Relaxed structures: amorphous SiO2/HfO2 with an oxide layer of 75% Mg and 25% Cs

Each slab has the added oxide between SiO2 below and HfO2 above. Learned potentials melted, quenched and relaxed it. DFT then relaxed only its middle, for up to 12 steps.

A slab (Cs2Hf24Mg6O103Si24), relaxed in r2SCAN:
159
Lattice="10.5 0 0 0 10.5 0 0 0 29" pbc="T T F"
O 4.412 6.795 5.383
O 7.144 5.593 5.484
O 6.762 8.245 5.523
O 9.366 8.758 5.531
O 7.743 0.365 5.717
O 1.712 7.989 5.713
O 1.966 5.513 5.919
Si 6.051 6.814 5.898
O 9.973 4.476 5.966
Si 2.872 6.86 6.104
Si 7.913 9.271 6.112
O 7.751 3.126 6.262
Si 8.308 4.665 6.288
O 5.55 1.588 6.393
Si 0.274 8.526 6.351
Si 7.18 1.645 6.592
Si 0.908 4.649 6.825
O 0.64 10.018 6.843
O 3.124 0.401 6.944
O 1.903 3.441 7.348
Si 4.538 0.977 7.511
O 5.881 6.712 7.51
O 10.245 7.582 7.551
O 8.402 5.485 7.685
O 3.268 7.054 7.682
Si 1.796 0.036 7.814
O 7.734 9.245 7.761
O 4.245 4.676 7.886
O 7.498 1.3 8.17
O 0.429 5.288 8.258
Si 4.544 6.226 8.268
Si 9.655 6.299 8.336
Si 3.195 3.532 8.36
O 5.365 10.351 8.361
O 4.045 2.17 8.469
O 1.057 1.199 8.708
Si 6.973 10.341 8.719
O 2.264 9.379 8.859
O 2.446 3.422 9.8
O 9.217 6.678 9.807
O 4.73 6.168 9.874
Si 1.329 2.193 10.012
O 7.587 10.122 10.195
O 10.485 2.892 10.433
Cs 7.08 3.61 10.374
O 10.402 9.754 10.355
Si 1.564 9.905 10.364
O 1.983 0.924 10.875
Si 8.958 9.788 11.13
Si 9.461 6.89 11.407
Si 4.404 5.836 11.455
O 2.252 8.973 11.47
O 0.531 7.056 11.703
O 8.693 8.303 11.744
O 3.017 6.528 11.823
O 4.328 4.248 11.892
Mg 10.13 3.875 11.997
O 9.015 5.538 12.125
O 8.915 0.424 12.261
O 5.686 6.428 12.259
Si 1.908 7.615 12.314
Cs 5.099 10.023 12.47
O 8.475 3.014 12.875
O 0.333 2.141 13.044
Si 9.242 1.652 13.291
Si 4.077 3.792 13.513
O 2.487 3.472 13.693
O 5.048 2.573 13.89
Mg 8.606 4.785 13.94
Si 5.746 6.278 13.928
O 1.984 7.847 13.86
O 4.4 5.268 14.243
Si 1.033 3.025 14.265
O 0.074 4.358 14.331
O 7.064 5.658 14.485
O 5.236 7.704 14.476
O 9.068 1.26 14.821
Mg 3.27 6.909 15.007
O 6.132 10.373 15.093
O 0.885 2.15 15.585
Hf 5.153 1.534 15.759
Mg 0.654 8.133 15.868
O 0.244 10.018 15.912
Si 10.208 0.995 16.033
O 1.83 6.419 16.134
O 9.546 6.881 16.1
O 3.658 2.75 16.245
Mg 0.29 5.262 16.207
O 3.881 10.452 16.2
Hf 5.425 8.901 16.253
O 4.046 7.505 16.714
O 6.393 1.778 17.34
O 9.509 1.55 17.39
O 6.893 8.017 17.428
O 9.415 4.612 17.53
Hf 8.329 6.402 17.585
O 1.487 4.586 17.748
O 6.884 4.922 17.672
O 1.726 8.441 17.78
O 1.581 1.217 17.861
Hf 2.779 2.964 17.974
Mg 8.13 3.083 17.963
Hf 2.876 6.376 17.991
Hf 2.865 10.175 18.013
O 4.868 9.595 18.329
O 3.983 4.553 18.42
O 3.939 1.466 18.869
O 9.746 6.722 19.02
Hf 5.856 1.211 19.227
O 4.594 6.83 19.213
Hf 0.1 1.304 19.278
Hf 0.162 4.654 19.298
Hf 5.745 4.989 19.268
Hf 6.029 8.252 19.329
O 9.822 9.965 19.286
Hf 0.438 8.377 19.373
O 9.511 3.002 19.554
O 6.657 3.049 19.701
O 1.739 6.504 19.718
O 1.592 3.052 19.784
O 7.123 6.536 19.761
O 1.917 9.953 19.835
O 6.909 10.077 19.83
O 0.542 1.29 21.42
O 5.788 1.291 21.444
O 0.541 4.788 21.42
O 5.787 4.79 21.443
O 0.54 8.289 21.42
O 5.787 8.29 21.444
O 3.07 1.283 21.629
O 8.315 1.292 21.628
O 3.069 4.785 21.627
O 8.314 4.789 21.628
O 3.07 8.285 21.63
O 8.312 8.29 21.63
Hf 1.955 3.034 21.905
Hf 7.2 3.04 21.926
Hf 1.955 6.535 21.905
Hf 7.2 6.539 21.925
Hf 1.956 10.034 21.908
Hf 7.2 10.041 21.925
Hf 4.535 1.284 23.027
Hf 9.792 1.289 23.008
Hf 4.534 4.784 23.025
Hf 9.792 4.788 23.008
Hf 4.535 8.284 23.027
Hf 9.791 8.289 23.008
O 0.586 3.036 23.376
O 3.388 3.034 23.443
O 5.831 3.038 23.401
O 8.646 3.041 23.444
O 0.584 6.539 23.375
O 3.387 6.534 23.443
O 5.831 6.535 23.4
O 8.645 6.539 23.442
O 0.583 10.039 23.376
O 3.387 10.034 23.448
O 5.83 10.038 23.4
O 8.644 10.042 23.443

A slab (Cs2Hf24Mg6O103Si24), relaxed in r2SCAN:
159
Lattice="10.5 0 0 0 10.5 0 0 0 29" pbc="T T F"
O 4.008 6.889 5.38
O 0.987 2.714 5.518
O 1.86 5.415 5.506
O 1.375 8.033 5.564
O 0.278 0.039 5.71
O 5.607 4.732 5.75
O 6.736 7.254 5.765
O 9.162 8.438 5.918
Si 2.464 6.873 5.976
O 5.872 1.86 6.101
Si 0.933 4.253 6.139
Si 5.41 6.345 6.074
O 9.908 4.815 6.245
Si 0.179 8.973 6.217
Si 1.073 1.298 6.369
O 6.916 9.828 6.363
O 2.594 0.757 6.591
Si 6.163 3.413 6.567
O 7.766 3.491 6.586
Si 7.649 8.38 6.555
Si 6.219 0.589 7.098
Si 8.824 4.387 7.385
O 2.664 7.051 7.597
O 1.383 4.031 7.669
O 5.21 6.527 7.672
O 4.829 0.07 7.794
O 0.377 8.959 7.815
O 0.527 1.597 7.899
Si 3.307 0.58 8.046
O 5.564 3.476 8.068
O 8.032 5.595 8.065
O 7.292 1.156 8.21
O 7.77 8.082 8.166
Si 3.836 6.4 8.523
Si 0.557 3.048 8.648
O 9.531 3.603 8.626
O 3.46 4.846 8.646
O 3.392 2.081 8.668
Si 4.21 3.451 8.932
O 2.446 10.055 9.008
Si 8.006 6.82 9.152
Si 0.975 9.379 9.246
Si 7.485 1.028 9.825
O 9.432 6.879 9.905
O 4.112 7.198 9.901
O 0.856 2.612 10.167
O 1.298 8.112 10.226
O 0.237 10.417 10.196
O 8.917 1.578 10.274
O 6.765 6.689 10.252
O 6.965 10.044 10.337
O 4.617 3.531 10.462
Mg 3.452 8.966 10.695
Si 10.428 1.392 10.784
O 6.415 1.786 10.808
O 4.269 0.127 10.893
Si 5.355 6.938 11.043
Si 0.102 7.171 11.066
Si 5.784 0.298 11.298
O 0.92 5.781 11.329
O 4.877 5.681 11.93
O 5.105 8.261 11.897
Si 4.397 4.064 11.956
O 2.791 4.06 12.18
O 9.998 7.86 12.322
O 0.164 1.43 12.365
Si 1.538 4.999 12.65
O 6.144 0.203 12.874
O 5.275 3.438 13.097
O 0.32 4.016 13.149
Cs 8.104 5.551 13.201
O 8.533 2.584 13.297
Mg 6.653 2.108 13.362
Si 10.111 2.564 13.458
O 2.113 6.014 13.74
Mg 5.72 8.99 13.722
Mg 3.905 6.229 14.261
O 5.609 7.157 14.423
Cs 9.348 9.682 14.367
O 0.171 2.047 14.901
O 6.332 1.865 15.349
O 6.081 9.648 15.553
O 8.78 3.791 15.882
O 8.021 6.929 15.996
Si 5.593 0.576 16.11
O 3.957 0.548 16.238
O 3.909 6.441 16.285
Hf 6.032 6.937 16.346
O 1.664 4.122 16.635
Hf 0.033 2.941 16.659
Hf 7.359 2.97 16.839
O 6.191 4.92 17.088
Hf 2.473 5.715 17.39
O 0.748 7.063 17.375
Hf 9.238 6.564 17.453
O 6.181 1.1 17.596
O 8.918 1.811 17.575
Hf 2.667 0.392 17.762
O 0.867 1.306 17.855
O 9.966 4.696 17.926
O 6.147 8.084 18.01
O 9.211 8.27 18.53
O 3.74 4.601 18.604
O 2.495 9.097 18.577
O 7.491 3.541 18.897
O 3.85 1.111 19.004
Hf 5.714 4.735 19.091
O 7.871 6.172 19.104
Hf 0.8 8.004 19.243
Hf 9.624 0.961 19.323
O 2.452 6.68 19.371
Hf 5.745 1.01 19.518
Hf 7.329 8.386 19.524
O 7.815 10.432 19.518
Hf 9.084 4.55 19.666
Mg 4.024 8.051 19.655
O 0.195 9.878 20.023
O 10.173 2.799 20.067
O 5.428 2.932 20.132
O 10.46 6.256 20.104
O 5.327 6.441 20.097
O 5.441 9.566 20.099
Mg 2.702 4.951 20.244
O 3.913 1.086 21.726
O 9.164 1.089 21.715
O 3.913 4.585 21.726
O 9.167 4.591 21.712
O 3.909 8.093 21.727
O 9.163 8.1 21.712
O 1.195 1.09 21.918
O 6.441 1.087 21.92
O 1.196 4.588 21.914
O 6.441 4.59 21.912
O 1.193 8.092 21.919
O 6.439 8.09 21.913
Hf 0.081 2.838 22.197
Hf 5.328 2.838 22.206
Hf 0.082 6.339 22.195
Hf 5.327 6.339 22.207
Hf 0.079 9.842 22.2
Hf 5.325 9.839 22.209
Hf 2.665 1.087 23.312
Hf 7.919 1.088 23.303
Hf 2.664 4.585 23.31
Hf 7.918 4.59 23.297
Hf 2.663 8.089 23.313
Hf 7.916 8.091 23.298
O 1.517 2.839 23.733
O 3.961 2.835 23.682
O 6.772 2.843 23.728
O 9.212 2.841 23.668
O 1.52 6.337 23.728
O 3.962 6.338 23.683
O 6.773 6.341 23.726
O 9.214 6.343 23.665
O 1.517 9.84 23.733
O 3.961 9.838 23.688
O 6.771 9.837 23.731
O 9.213 9.842 23.675

A slab (Cs2Hf24Mg6O103Si24), relaxed in r2SCAN:
159
Lattice="10.5 0 0 0 10.5 0 0 0 29" pbc="T T F"
O 7.545 0.778 5.369
O 10.329 0.141 5.485
O 1.851 8.677 5.596
O 4.796 1.503 5.713
O 2.401 5.958 5.814
O 2.276 0.732 5.862
O 6.737 3.185 5.881
Si 8.825 0.057 6.097
Si 6.364 1.635 6.126
O 4.416 7.71 6.098
O 8.548 8.969 6.092
Si 2.773 7.508 6.25
Si 1.202 10.078 6.19
O 6.147 5.694 6.292
O 2.776 3.269 6.372
Si 3.366 1.736 6.479
O 0.393 4.509 6.829
Si 2.027 4.667 6.782
Si 6.69 4.343 6.993
O 9.346 6.672 7.033
Si 5.548 6.995 7.054
Si 8.456 7.984 7.358
O 8.212 4.478 7.536
O 8.913 0.657 7.629
Si 9.656 5.201 7.644
O 6.854 7.806 7.566
O 6.475 1.238 7.708
O 2.497 7.604 7.849
O 0.888 9.844 7.78
O 3.584 1.217 7.995
O 5.593 3.934 8.135
O 2.55 5.073 8.27
O 4.798 6.534 8.414
Si 7.773 1.135 8.691
O 9.142 8.653 8.662
Si 3.217 6.475 8.76
Si 0.05 9.358 9.083
O 10.115 5.268 9.191
O 8.282 2.543 9.345
Si 3.769 1.407 9.62
Si 5.406 3.871 9.75
O 5.11 2.29 9.855
O 0.835 8.17 9.944
O 7.406 0.247 9.998
O 2.454 2.062 10.258
O 0.283 3.08 10.286
O 6.804 4.397 10.341
O 3.042 6.841 10.285
O 10.243 10.372 10.278
Si 10.437 4.631 10.609
Si 8.009 3.415 10.715
O 4.051 0.258 10.756
O 4.381 4.569 10.808
Si 1.611 7.18 10.956
Si 1.276 2.328 11.342
O 0.86 5.773 11.268
O 9.05 4.446 11.422
Si 7.436 0.721 11.571
O 7.625 2.309 11.81
Si 10.236 10.292 11.931
Si 4.54 0.917 12.232
O 0.747 1.022 12.176
O 8.679 0.035 12.327
O 6.07 0.341 12.287
Cs 5.152 7.91 12.314
O 4.474 2.543 12.444
Si 4.482 4.193 12.448
O 2.075 7.763 12.377
O 1.454 3.418 12.463
O 0.031 9.034 12.904
O 5.731 4.834 13.259
O 3.277 4.929 13.253
O 3.767 0.254 13.449
Si 1.016 7.908 13.636
O 0.364 6.45 13.938
Hf 1.328 4.636 14.055
Mg 6.919 5.132 14.736
O 1.762 8.42 14.938
O 6.043 9.608 14.91
Mg 4.159 5.425 14.977
O 0.653 3.186 15.182
Hf 4.426 0.492 15.354
Cs 8.96 0.961 15.426
O 4.406 7.303 15.464
O 5.731 1.795 15.654
O 8.129 4.047 15.74
O 2.438 4.938 15.716
O 7.544 6.792 15.745
Hf 6.114 8.214 16.15
O 2.831 1.481 16.174
O 5.496 4.883 16.263
Hf 2.798 8.026 16.639
Mg 6.606 3.128 16.668
Hf 1.921 3.16 16.754
O 4.065 9.552 16.889
Hf 8.66 5.505 17.051
O 10.497 4.646 17.572
O 1.357 9.114 17.646
O 6.873 9.148 17.762
O 3.613 3.88 17.927
Mg 2.561 0.284 18.106
O 7.166 4.626 18.129
O 3.614 6.888 18.107
Hf 5.023 5.343 18.185
O 7.087 1.866 18.368
O 1.726 2.133 18.533
O 8.687 6.922 18.488
Mg 5.911 0.236 18.628
O 4.207 1.097 18.916
O 0.918 6.765 19.338
O 5.866 6.797 19.33
Hf 0.379 4.941 19.497
Hf 7.385 8.143 19.486
Hf 0.488 8.622 19.457
Hf 3.443 2.747 19.571
Hf 7.308 3.294 19.625
Mg 4.166 8.059 19.76
O 5.385 3.959 19.916
O 9.111 9.278 19.999
O 9.073 4.193 20.073
O 2.1 4.275 20.133
O 5.694 9.389 20.071
O 2.18 9.46 20.054
O 0.333 2.894 21.714
O 3.834 2.893 21.711
O 7.337 2.895 21.709
O 0.326 8.145 21.706
O 3.835 8.143 21.706
O 7.346 8.145 21.706
O 0.334 0.172 21.901
O 3.835 0.169 21.902
O 7.337 0.172 21.898
O 0.332 5.42 21.902
O 3.833 5.418 21.903
O 7.334 5.421 21.898
Hf 2.081 4.304 22.196
Hf 5.584 4.305 22.193
Hf 9.082 4.303 22.194
Hf 2.082 9.558 22.189
Hf 5.587 9.556 22.188
Hf 9.085 9.553 22.191
Hf 0.333 1.638 23.296
Hf 3.835 1.64 23.293
Hf 7.337 1.639 23.291
Hf 0.331 6.892 23.29
Hf 3.834 6.891 23.29
Hf 7.336 6.891 23.289
O 2.084 0.492 23.717
O 5.585 0.491 23.716
O 9.084 0.488 23.719
O 2.084 2.934 23.669
O 5.586 2.933 23.664
O 9.08 2.931 23.667
O 2.082 5.744 23.718
O 5.584 5.743 23.716
O 9.081 5.739 23.718
O 2.08 8.184 23.657
O 5.587 8.184 23.658
O 9.085 8.182 23.669

A slab (Cs2Hf24Mg6O103Si24), relaxed in r2SCAN:
159
Lattice="10.5 0 0 0 10.5 0 0 0 29" pbc="T T F"
O 3.939 5.173 5.497
O 6.318 6.711 5.474
O 1.421 1.264 5.728
O 8.316 8.392 5.653
O 9.181 1.003 5.794
O 1.202 4.577 5.792
O 3.978 0.631 5.929
O 0.269 9.429 5.929
O 8.992 4.563 5.991
O 10.44 6.802 6
O 5.67 9.144 5.961
O 6.534 1.057 6.153
Si 5.37 5.598 6.166
Si 6.825 8.054 6.235
Si 0.126 0.5 6.311
O 6.305 4.277 6.322
Si 2.709 4.539 6.385
Si 9.786 8.22 6.359
Si 10.389 5.257 6.473
Si 5.329 0.082 6.603
Si 2.78 1.459 6.597
O 3.137 3.019 6.682
Si 7.97 1.132 6.876
Si 7.769 4.099 6.981
O 8.038 2.604 7.511
O 4.993 6.322 7.566
O 2.613 5.385 7.769
O 0.086 0.824 7.924
O 7.034 8.044 7.864
O 9.595 8.329 7.974
O 8.042 10.459 7.987
O 2.591 0.856 8.098
O 10.423 5.112 8.108
O 5.168 0.045 8.226
O 7.86 4.992 8.33
Si 3.793 6.082 8.61
Si 8.206 8.943 8.553
Si 1.27 0.757 9.025
O 3.258 7.475 9.11
Si 9.235 4.966 9.2
Si 5.102 0.652 9.729
O 4.248 1.974 9.808
O 1.466 9.754 9.808
O 4.439 5.298 9.881
O 8.307 8.967 10.145
O 6.673 0.761 10.213
O 9.48 3.693 10.204
O 8.953 6.213 10.225
Mg 5.068 3.528 10.324
O 0.958 1.426 10.521
O 6.89 3.626 10.46
Mg 3.331 8.477 10.657
O 4.42 10.173 10.95
Si 8.206 3.53 11.272
Si 1.102 10.415 11.279
O 6.402 6.394 11.431
Si 4.819 5.877 11.475
Si 8.013 6.263 11.581
Si 8.73 9.092 11.691
Si 7.043 0.978 11.775
O 3.812 7.024 11.892
O 10.25 9.731 11.884
Cs 1.448 4.174 12.041
O 8.207 2.104 12.08
O 4.627 4.379 12.081
O 8.375 4.824 12.313
O 8.616 7.602 12.338
O 2.372 10.188 12.253
O 5.585 1.384 12.407
O 7.69 10.116 12.392
Si 4.081 0.342 12.548
O 3.34 1.762 13.283
Mg 5.001 3.017 13.434
O 4.607 9.96 13.787
O 0.914 1.848 14.455
Cs 1.689 8.213 14.471
O 5.164 4.612 14.609
Si 2.47 1.786 14.729
O 5.646 2.093 15.086
Mg 9.73 1.584 15.366
O 3 3.257 15.455
Hf 5.344 0.153 15.596
Si 3.896 4.74 15.569
O 3.015 0.639 15.74
O 2.978 5.992 15.732
O 8.399 2.892 15.795
O 7.26 10.407 15.875
Hf 6.651 3.732 15.974
O 7.258 5.563 16.26
O 10.033 0.528 16.976
O 4.635 4.408 17.04
O 4.655 9.128 16.974
O 9.613 8.159 17.288
O 7.089 8.167 17.404
O 2.008 8.363 17.369
O 4.841 1.229 17.502
O 9.641 4.893 17.453
Hf 8.255 9.874 17.537
Hf 8.328 6.54 17.62
Hf 3.316 2.797 17.681
Mg 2.779 6.504 17.652
Mg 8.729 3.122 17.755
Hf 2.947 10.058 17.801
O 1.955 1.486 18.064
O 6.758 3.466 18.105
O 2.104 4.277 18.051
O 8.044 1.356 18.335
Hf 5.578 8.326 18.718
Hf 0.126 0.981 18.869
Hf 0.454 8.211 18.859
Hf 6.167 1.41 18.995
Hf 0.406 4.882 18.955
Hf 5.536 4.92 18.952
O 4.29 6.54 19.036
O 6.693 9.985 19.036
O 6.868 6.315 19.064
O 1.514 6.542 19.118
O 1.451 9.946 19.238
O 9.981 2.947 19.307
O 4.432 3.018 19.386
O 9.517 6.529 19.416
O 4.134 9.773 19.401
O 9.458 9.84 19.381
O 0.214 1.202 21.025
O 5.464 1.203 21.027
O 0.214 4.712 21.023
O 5.465 4.708 21.027
O 0.216 8.21 21.024
O 5.465 8.209 21.027
O 2.937 1.212 21.221
O 8.186 1.213 21.221
O 2.937 4.712 21.222
O 8.186 4.712 21.219
O 2.937 8.211 21.22
O 8.188 8.21 21.22
Hf 4.051 2.962 21.513
Hf 9.3 2.963 21.51
Hf 4.052 6.463 21.51
Hf 9.303 6.462 21.508
Hf 4.053 9.962 21.51
Hf 9.303 9.962 21.508
Hf 1.466 1.209 22.609
Hf 6.717 1.209 22.611
Hf 1.466 4.711 22.609
Hf 6.717 4.711 22.611
Hf 1.466 8.21 22.609
Hf 6.718 8.21 22.61
O 0.174 2.963 22.979
O 2.614 2.961 23.037
O 5.424 2.961 22.985
O 7.865 2.963 23.037
O 0.173 6.463 22.981
O 2.614 6.461 23.035
O 5.424 6.465 22.983
O 7.866 6.46 23.035
O 0.173 9.961 22.981
O 2.614 9.961 23.034
O 5.424 9.962 22.983
O 7.865 9.961 23.033

A slab (Cs2Hf24Mg6O103Si24), relaxed in r2SCAN:
159
Lattice="10.5 0 0 0 10.5 0 0 0 29" pbc="T T F"
O 1.486 5.811 5.287
O 2.027 2.975 5.543
O 1.448 0.438 5.58
O 0.643 8.482 5.643
O 9.312 0.175 5.961
O 3.98 1.221 5.958
O 10.128 4.132 6.04
Si 1.259 4.335 6
O 6.756 0.891 6.123
Si 1.515 7.2 6.196
O 5.111 9.277 6.204
Si 0.287 9.986 6.202
Si 2.407 1.551 6.276
O 3.102 7.544 6.409
Si 5.26 0.381 6.529
Si 8.188 0.898 6.936
Si 4.492 8.036 7.087
O 7.865 5.227 7.216
O 8.543 2.497 7.262
Si 9.067 4.085 7.295
O 5.612 6.841 7.283
O 1.867 4.511 7.503
O 0.76 6.857 7.602
O 0.387 9.993 7.826
O 2.063 1.444 7.907
O 5.217 0.581 8.129
Si 6.961 6.324 8.082
O 8.077 10.421 8.281
Si 0.943 5.465 8.423
O 10.018 4.666 8.546
O 7.754 7.709 8.514
O 4.125 8.691 8.544
Si 0.948 0.635 8.827
Si 4.861 9.972 9.237
O 10.314 1.722 9.278
Si 7.747 9.155 9.273
O 6.898 5.434 9.459
O 1.695 5.954 9.803
O 6.258 9.458 9.834
O 1.45 10.359 10.107
O 0.991 3.692 10.492
O 3.941 10.341 10.527
Si 10.199 2.724 10.564
O 8.835 3.636 10.597
O 8.67 8.986 10.576
Si 7.941 5.06 10.7
Mg 3.573 6.839 10.9
O 8.805 6.378 11.058
Si 1.53 5.027 11.188
Si 2.512 9.832 11.186
O 2.44 8.272 11.518
O 3.159 4.92 11.582
O 0.061 1.786 11.848
O 5.108 7.245 11.803
Si 8.767 7.874 11.814
O 6.908 4.719 11.853
O 2.696 2.497 12.235
O 0.806 5.647 12.416
O 2.11 0.076 12.605
O 9.995 8.258 12.716
Si 1.437 1.597 12.751
Si 3.419 3.817 12.848
O 7.423 7.938 12.757
Mg 1.172 7.465 13.034
O 4.997 3.592 13.05
Si 5.917 7.426 13.142
Si 6.304 4.514 13.303
Cs 6.884 0.665 13.997
O 6 5.961 13.981
O 0.98 1.978 14.217
O 7.346 3.737 14.218
O 2.73 4.275 14.186
O 5.303 8.287 14.366
Mg 3.578 9.269 14.37
O 2.212 7.925 14.61
O 4.241 0.419 15.153
Hf 1.037 3.809 15.22
O 9.586 4.435 15.447
Cs 10.473 10.078 15.629
Si 8.032 4.01 15.691
O 1.381 5.588 16.098
Mg 5.868 6.844 16.19
O 7.87 2.533 16.341
O 7.234 5.24 16.445
Hf 2.511 7.166 16.486
Si 4.47 10.339 16.627
O 3.348 9.145 16.789
O 1.236 2.896 16.867
O 5.994 9.868 16.949
Mg 10.344 5.633 17.248
O 4.241 6.721 17.425
O 1.202 7.766 17.795
O 4.007 0.826 17.887
O 9.138 7.022 17.991
O 6.634 7.462 17.982
O 8.919 0.342 18.061
O 3.588 3.783 18.1
O 9.116 4.097 18.141
O 1.264 0.441 18.174
Hf 2.409 2.195 18.297
Hf 7.856 2.234 18.327
Hf 7.588 5.645 18.546
Mg 2.16 9.297 18.546
Hf 7.379 9.373 18.505
O 6.522 3.657 18.765
O 6.601 0.84 19.075
O 0.733 5.598 19.224
Hf 4.834 7.328 19.442
Hf 10.318 0.397 19.6
Hf 4.708 4.119 19.632
Hf 10.32 7.431 19.596
O 0.996 2.387 19.747
Hf 4.829 0.292 19.752
Hf 10.283 3.99 19.787
O 6.052 5.809 19.837
O 5.991 9.049 19.876
O 3.557 9.148 19.93
O 8.765 9.095 20.025
O 0.776 9.163 19.97
O 3.808 2.134 20.126
O 8.928 2.197 20.083
O 3.592 5.782 20.14
O 8.826 5.683 20.2
O 4.748 0.427 21.783
O 9.995 0.436 21.771
O 4.752 3.929 21.78
O 9.997 3.934 21.774
O 4.752 7.421 21.786
O 9.999 7.431 21.775
O 2.221 0.422 21.967
O 7.467 0.437 21.975
O 2.221 3.921 21.969
O 7.47 3.939 21.98
O 2.225 7.42 21.974
O 7.47 7.434 21.978
Hf 3.338 2.174 22.26
Hf 8.583 2.186 22.259
Hf 3.34 5.67 22.264
Hf 8.585 5.685 22.264
Hf 3.338 9.173 22.265
Hf 8.582 9.186 22.258
Hf 0.748 0.424 23.355
Hf 5.999 0.432 23.368
Hf 0.749 3.922 23.358
Hf 5.999 3.932 23.37
Hf 0.75 7.422 23.359
Hf 6.001 7.429 23.373
O 4.705 2.181 23.737
O 9.955 2.182 23.731
O 4.702 5.673 23.746
O 9.953 5.68 23.737
O 4.702 9.179 23.744
O 9.952 9.185 23.729
O 1.897 2.171 23.782
O 7.148 2.183 23.79
O 1.894 5.669 23.783
O 7.147 5.685 23.796
O 1.893 9.172 23.782
O 7.145 9.183 23.788

A slab (Cs2Hf24Mg6O103Si24), relaxed in r2SCAN:
159
Lattice="10.5 0 0 0 10.5 0 0 0 29" pbc="T T F"
O 3.78 10.468 5.327
O 1.109 0.936 5.406
O 9.047 0.356 5.617
O 6.567 9.819 5.586
O 8.426 7.992 5.744
Si 2.573 0.771 6.087
Si 8.095 9.594 6.118
Si 10.237 1.318 6.241
O 6.473 6.124 6.243
O 10.096 2.97 6.251
Si 5.128 10.182 6.251
O 3.135 2.263 6.425
O 8.878 5.301 6.49
Si 7.968 6.648 6.6
O 5.051 3.951 6.771
O 5.435 1.147 6.933
O 4.681 8.892 7.136
Si 4.541 2.48 7.221
Si 9.962 4.317 7.213
Si 5.628 5.337 7.394
O 0.673 5.413 7.493
O 2.347 10.496 7.522
O 8.275 9.634 7.731
O 10.433 0.871 7.796
O 2.32 7.533 7.911
O 4.578 6.407 8.001
O 7.896 7.128 8.169
Si 3.906 7.888 8.15
Si 0.96 6.769 8.387
O 10.276 7.886 8.374
Si 1.273 0.52 8.627
O 6.603 4.826 8.592
O 9.624 3.639 8.66
Si 8.754 8.41 8.683
O 4.354 2.448 8.828
O 1.832 1.919 9.28
O 8.201 1.407 9.562
O 3.864 8.595 9.602
O 1.421 9.884 9.817
Si 3.316 1.971 9.948
Si 8.95 2.828 9.903
O 1.093 6.431 9.942
O 8.614 9.196 10.103
Si 6.851 5.064 10.198
Si 7.753 0.086 10.396
O 6.143 10.342 10.394
O 7.937 3.889 10.571
Si 2.906 9.509 10.556
O 3.543 0.537 10.656
O 7.193 6.496 10.724
O 9.947 2.317 11.079
O 1.232 4.117 11.125
O 5.556 4.544 11.091
O 3.557 2.962 11.217
Si 1.561 5.678 11.252
O 3.199 5.743 11.325
Si 4.096 4.439 11.68
O 2.87 8.902 12.021
O 7.763 0.226 12.059
Si 0.522 3.016 12.1
Si 6.094 10.284 12.093
O 0.789 6.285 12.528
Mg 7.091 7.111 12.536
O 5.903 8.773 12.599
O 1.488 1.946 12.751
Cs 10.484 9.474 12.803
O 5.223 0.856 12.883
Mg 3.408 1.572 12.944
O 10.158 3.962 13.136
Cs 7.453 3.005 13.335
O 3.984 4.322 13.281
O 8.696 6.29 13.276
Mg 4.181 7.915 13.262
Si 10.092 5.585 13.465
O 5.77 6.562 13.951
Si 3.842 3.911 14.831
O 3.788 2.282 14.865
O 3.102 7.437 14.856
O 0.184 5.727 14.963
O 5.262 4.221 15.617
O 9.895 0.535 15.747
O 2.747 4.686 15.716
Hf 6.344 6.093 15.689
Mg 5.544 2.195 15.819
Hf 1.72 6.584 15.8
O 0.706 8.488 15.94
O 7.309 1.565 16.02
O 7.915 4.838 15.953
O 7.512 7.66 16.312
Si 0.28 9.927 16.45
Hf 8.601 1.283 17.316
O 1.497 0.084 17.38
O 5.088 6.398 17.445
O 10.057 2.803 17.504
Hf 8.965 4.569 17.51
O 4.811 2.4 17.635
Mg 3.612 4.546 17.584
O 10.158 6.368 17.602
Hf 8.622 7.776 17.847
O 9.655 9.645 17.752
O 4.311 9.828 17.848
O 2.361 6.193 17.858
Mg 3.56 7.91 18.078
Hf 3.24 1.112 18.164
O 2.388 3.048 18.291
O 7.703 3.19 18.364
O 7.831 5.902 18.616
O 7.072 0.707 18.715
O 7.101 8.279 19.054
Hf 6.035 2.619 19.192
Hf 0.682 2.675 19.222
Hf 6 6.375 19.228
Hf 0.857 6.517 19.224
O 1.921 8.304 19.163
Hf 5.778 9.779 19.236
Hf 0.673 9.851 19.303
O 5.062 4.503 19.573
O 10.41 4.562 19.611
O 1.985 0.92 19.688
O 9.914 1.062 19.68
O 9.959 7.996 19.738
O 4.675 1.05 19.787
O 4.689 7.934 19.757
O 0.678 2.774 21.373
O 5.931 2.774 21.378
O 0.681 6.27 21.371
O 5.93 6.276 21.379
O 0.68 9.771 21.373
O 5.934 9.771 21.377
O 3.406 2.777 21.575
O 8.651 2.775 21.566
O 3.404 6.278 21.573
O 8.653 6.278 21.566
O 3.403 9.779 21.575
O 8.655 9.775 21.567
Hf 4.519 1.027 21.866
Hf 9.768 1.027 21.855
Hf 4.52 4.529 21.863
Hf 9.768 4.526 21.853
Hf 4.517 8.029 21.865
Hf 9.77 8.026 21.854
Hf 1.932 2.776 22.959
Hf 7.185 2.774 22.961
Hf 1.931 6.274 22.959
Hf 7.187 6.276 22.96
Hf 1.93 9.775 22.96
Hf 7.187 9.773 22.961
O 0.639 1.026 23.328
O 5.893 1.025 23.335
O 0.638 4.526 23.327
O 5.892 4.529 23.336
O 0.638 8.026 23.328
O 5.891 8.031 23.335
O 3.079 1.027 23.39
O 8.335 1.025 23.382
O 3.08 4.526 23.387
O 8.333 4.526 23.379
O 3.078 8.026 23.388
O 8.335 8.024 23.384
